Relaxed structures: Al0.25Ga0.75As0.5P0.5/Al0.3125Ga0.6875As on In0.1875Ga0.8125P(001)

Each layer is strained to the substrate's lattice, and an alloy is one quasirandom cell.

Bulk Al0.25Ga0.75As0.5P0.5, strained in its (001) plane (4 Al, 8 As, 12 Ga and 8 P atoms), relaxed in r2SCAN+rVV10:
32
Lattice="7.805 0 0 0 7.805 0 0 0 11.145" pbc="T T T"
Al 0.051 0.05 0.703
Ga 0.003 3.863 0.748
Ga 3.854 7.804 0.748
Ga 3.9 3.901 0.794
P 1.937 0.015 2.118
As 5.87 0.015 2.116
P 1.937 3.889 2.115
P 5.868 3.887 2.115
Ga 1.905 5.851 3.437
Ga 1.95 1.955 3.486
Al 5.852 2 3.532
Ga 5.9 5.805 3.482
P 0.015 5.838 4.846
P 0.014 1.965 4.851
P 3.886 1.968 4.855
As 3.888 5.837 4.851
Ga 3.898 0.045 6.22
Ga 0.048 3.904 6.216
Ga 0.005 7.8 6.169
Ga 3.851 3.856 6.267
As 1.935 0.015 7.641
As 5.871 0.017 7.636
P 1.934 3.886 7.635
As 5.868 3.882 7.635
Ga 1.949 5.801 9.002
Al 1.901 2.004 9.057
Al 5.906 1.953 9.107
Ga 5.857 5.849 9.05
P 0.017 1.969 10.478
As 3.888 1.966 10.47
As 0.018 5.843 10.471
As 3.886 5.837 10.47

Bulk Al0.3125Ga0.6875As, strained in its (001) plane (5 Al, 16 As and 11 Ga atoms), relaxed in r2SCAN+rVV10:
32
Lattice="7.805 0 0 0 7.805 0 0 0 11.5584" pbc="T T T"
Al 3.905 -0.001 0.727
Ga 3.903 3.905 0.722
Al 7.802 3.904 0.718
Al 7.803 7.804 0.722
As 1.951 0 2.17
As 5.855 0.001 2.171
As 1.948 3.902 2.169
As 5.856 3.901 2.169
Ga 1.953 1.952 3.62
Al 5.852 1.95 3.616
Ga 1.953 5.854 3.617
Ga 5.853 5.853 3.615
As 3.905 1.951 5.062
As 7.802 1.952 5.06
As 0 5.853 5.057
As 3.904 5.854 5.059
Ga 0.002 3.904 6.501
Ga 3.901 3.904 6.502
Ga 0.002 7.803 6.502
Ga 3.901 7.803 6.502
As 1.953 0.002 7.945
As 5.853 0 7.944
As 1.951 3.901 7.943
As 5.854 3.903 7.942
Al 1.95 1.953 9.388
Ga 5.853 1.953 9.388
Ga 1.952 5.852 9.383
Ga 5.854 5.852 9.386
As 3.9 1.949 10.836
As 0.002 1.951 10.835
As 0.001 5.855 10.831
As 3.901 5.857 10.833

A superlattice of the two layers (15 Al, 34 As, 33 Ga and 14 P atoms), relaxed in r2SCAN:
96
Lattice="7.805 0 0 0 7.805 0 0 0 34.0585" pbc="T T T"
Al 0.044 0.008 0.697
Ga 0.005 3.887 0.726
Ga 3.899 3.902 0.748
Ga 3.861 7.8 0.716
P 1.944 0.007 2.093
As 5.864 0.009 2.106
P 1.944 3.895 2.088
P 5.862 3.891 2.088
Ga 1.915 5.849 3.426
Ga 1.95 1.956 3.462
Al 5.853 2.002 3.51
Ga 5.893 5.799 3.473
P 0.014 1.966 4.834
P 3.887 1.97 4.839
P 0.016 5.837 4.831
As 3.888 5.838 4.852
Ga 3.898 0.051 6.214
Ga 0.047 3.903 6.206
Ga 0.006 7.801 6.159
Ga 3.85 3.854 6.262
As 1.934 0.017 7.638
As 5.872 0.02 7.633
P 1.932 3.884 7.631
As 5.868 3.882 7.633
Ga 1.948 5.8 9.002
Al 1.9 2.004 9.058
Al 5.907 1.954 9.109
Ga 5.856 5.85 9.05
P 0.018 1.972 10.482
As 3.887 1.969 10.474
As 0.018 5.846 10.476
As 3.885 5.838 10.474
Ga 3.848 0.001 11.899
Al 0.053 0.053 11.854
Ga 0.003 3.865 11.904
Ga 3.901 3.903 11.95
P 1.935 0.017 13.279
As 5.869 0.02 13.259
P 1.937 3.891 13.278
P 5.87 3.889 13.277
Ga 5.906 5.817 14.635
Ga 1.901 5.852 14.605
Ga 1.953 1.959 14.658
Al 5.853 1.994 14.691
P 0.008 1.958 16.029
P 3.895 1.962 16.03
P 0.01 5.85 16.026
As 3.895 5.853 16.013
Al 0.002 0.002 17.376
Al 3.901 0.043 17.412
Al 0.01 3.904 17.382
Ga 3.888 3.87 17.424
As 1.942 0.007 18.845
As 5.863 0.011 18.839
As 5.866 3.893 18.84
As 1.936 3.896 18.864
Ga 1.942 1.947 20.312
Al 5.86 1.951 20.298
Ga 1.952 5.858 20.294
Ga 5.853 5.853 20.283
As 3.906 1.949 21.742
As 3.905 5.855 21.737
As 7.802 5.855 21.737
As 7.798 1.951 21.757
Ga 0.001 3.909 23.192
Ga 3.9 3.905 23.187
Ga 0 7.799 23.194
Ga 3.901 7.802 23.189
As 1.953 0.001 24.638
As 1.952 3.9 24.636
As 5.852 3.903 24.636
As 5.851 7.803 24.637
Al 1.95 1.952 26.087
Ga 5.851 1.951 26.084
Ga 1.953 5.852 26.081
Ga 5.853 5.852 26.084
As 0.001 1.948 27.536
As 3.9 1.945 27.537
As 0 5.856 27.533
As 3.903 5.86 27.533
Ga 3.908 3.906 28.979
Al 7.798 3.903 28.977
Al 3.906 7.802 28.994
Al 7.804 7.803 28.991
As 1.95 3.901 30.416
As 5.855 3.9 30.438
As 1.953 7.801 30.441
As 5.854 7.802 30.444
Ga 1.963 1.963 31.879
Al 5.848 1.95 31.887
Ga 1.953 5.836 31.882
Ga 5.854 5.847 31.898
As 0.005 1.954 33.314
As 3.902 1.957 33.342
As 0.01 5.844 33.337
As 3.895 5.842 33.339
